Relaxed point defects in Pd3Ta (I4/mmm)

Each is one defect in a periodic cell, named by the atoms that it adds and removes. Nearby atoms may have rearranged, and its site needn't be the most stable one. Unless it was free, the lattice is the bulk crystal's, which may come from another functional.

One Pd vacancy (Pd47Ta16), relaxed in r2SCAN:
63
Lattice="7.7886 7.7886 0 0 -7.7886 8.0075 15.5772 -15.5772 16.015" pbc="T T T"
Ta 3.894 3.894 0
Pd 3.893 1.943 2
Pd 5.845 3.895 2
Pd 0 -3.895 4.004
Pd 3.894 -3.894 4.004
Ta 5.84 -1.948 4.004
Pd 3.895 0 4.004
Pd 7.789 0 4.004
Ta 9.737 1.948 4.004
Pd 0 -5.843 6.007
Pd 5.845 -3.895 6.008
Pd 7.789 -1.946 6.007
Pd 5.843 0 6.007
Pd 9.735 0 6.007
Pd 11.684 1.943 6.008
Ta 3.894 -7.789 8.008
Pd 5.848 -5.848 8
Ta 7.789 -3.894 8.008
Ta 11.683 -3.894 8.008
Pd 9.729 -1.94 8.015
Pd 3.893 -9.732 10.007
Pd 7.789 -9.735 10.008
Pd 5.843 -7.789 10.008
Pd 9.735 -7.789 10.008
Pd 7.789 -5.843 10.008
Pd 11.684 -5.845 10.007
Pd 9.732 -3.893 10.007
Pd 13.634 -3.895 10.007
Pd 7.789 -11.682 12.011
Pd 11.683 -11.683 12.011
Ta 9.737 -9.737 12.011
Ta 13.651 -9.714 12.011
Pd 11.682 -7.789 12.011
Ta 13.651 -5.863 12.011
Ta 17.503 -5.863 12.011
Pd 9.732 -11.684 14.015
Pd 13.634 -11.682 14.015
Pd 11.684 -9.732 14.015
Pd 15.577 -9.705 13.964
Pd 13.661 -7.789 13.964
Pd 17.493 -7.789 13.964
Pd 15.577 -5.873 13.964
Pd 19.47 -5.845 14.015
Ta 11.683 -15.577 16.015
Ta 15.577 -15.577 16.041
Pd 9.729 -13.637 16.008
Pd 13.637 -13.637 16.022
Pd 17.517 -13.637 16.022
Ta 15.577 -11.683 16.015
Pd 13.637 -9.729 16.008
Pd 17.517 -9.729 16.008
Pd 21.426 -9.729 16.022
Ta 15.577 -7.789 15.99
Pd 11.684 -17.52 18.015
Pd 17.52 -11.684 18.015
Pd 15.577 -17.493 18.066
Pd 13.661 -15.577 18.066
Pd 17.493 -15.577 18.066
Pd 15.577 -13.661 18.066
Ta 17.503 -17.503 20.019
Ta 21.418 -13.629 20.019
Pd 17.52 -19.47 22.023
Pd 19.47 -17.52 22.023
